Relaxed crystal structures

Ca3Rh8B6 (Fmmm), relaxed in PBE:
{"group": "Fmmm", "cell": {"a": 5.533, "b": 9.792, "c": 17.067}, "sites": [["Ca", "4a", 0, 0, 0], ["Ca", "8i", 0, 0, 0.1826], ["Rh", "8f", 0.25, 0.25, 0.25], ["Rh", "8i", 0, 0, 0.4135], ["Rh", "16j", 0.25, 0.25, 0.0848], ["B", "8h", 0, 0.3335, 0], ["B", "16m", 0, 0.1601, 0.3289]]}

CaRhSn2 (Cmcm), relaxed in PBE:
{"group": "Cmcm", "cell": {"a": 4.393, "b": 10.955, "c": 7.577}, "sites": [["Ca", "4c", 0, 0.0665, 0.25], ["Rh", "4c", 0, 0.7904, 0.25], ["Sn", "8f", 0, 0.3545, 0.047]]}

CaRhIn (Pnma), relaxed in PBE:
{"group": "Pnma", "cell": {"a": 7.34, "b": 4.388, "c": 8.326}, "sites": [["Ca", "4c", 0.0248, 0.25, 0.6771], ["Rh", "4c", 0.2773, 0.25, 0.3779], ["In", "4c", 0.1512, 0.25, 0.0672]]}

CaRhBe (Pnma), relaxed in PBE:
{"group": "Pnma", "cell": {"a": 6.913, "b": 4.075, "c": 7.393}, "sites": [["Ca", "4c", 0.0033, 0.25, 0.6884], ["Rh", "4c", 0.3409, 0.25, 0.4325], ["Be", "4c", 0.1707, 0.25, 0.0772]]}

MgRhBe (Pnma), relaxed in PBE:
{"group": "Pnma", "cell": {"a": 6.259, "b": 3.908, "c": 6.72}, "sites": [["Mg", "4c", -0.0103, 0.25, 0.6849], ["Rh", "4c", 0.3289, 0.25, 0.4191], ["Be", "4c", 0.1939, 0.25, 0.0963]]}

LaRhB (P63/mmc), relaxed in PBE:
{"group": "P6_3/mmc", "cell": {"a": 3.763, "c": 8.879}, "sites": [["La", "2a", 0, 0, 0], ["Rh", "2c", "1/3", "2/3", 0.25], ["B", "2d", "1/3", "2/3", 0.75]]}

RhBe4B (R3m), relaxed in PBE:
{"group": "R3m", "cell": {"a": 4.147, "c": 9.879}, "sites": [["Rh", "3a", 0, 0, 0], ["Be", "3a", 0, 0, 0.2507], ["B", "3a", 0, 0, 0.6233], ["Be", "9b", 0.8327, 0.1673, 0.7911]]}

RhAl2B (P63/mmc), relaxed in PBE:
{"group": "P6_3/mmc", "cell": {"a": 3.913, "c": 7.873}, "sites": [["Rh", "2c", "1/3", "2/3", 0.25], ["B", "2b", 0, 0, 0.25], ["Al", "4f", "1/3", "2/3", 0.5873]]}

CaRh2Si2 (I4/mmm), relaxed in PBE:
{"group": "I4/mmm", "cell": {"a": 4.099, "c": 10.041}, "sites": [["Ca", "2a", 0, 0, 0], ["Rh", "4d", 0, 0.5, 0.25], ["Si", "4e", 0, 0, 0.3735]]}

CaRh2Al2 (P-3m1), relaxed in PBE:
{"group": "P-3m1", "cell": {"a": 4.053, "c": 7.009}, "sites": [["Ca", "1a", 0, 0, 0], ["Rh", "2d", "1/3", "2/3", 0.2687], ["Al", "2d", "1/3", "2/3", 0.6225]]}
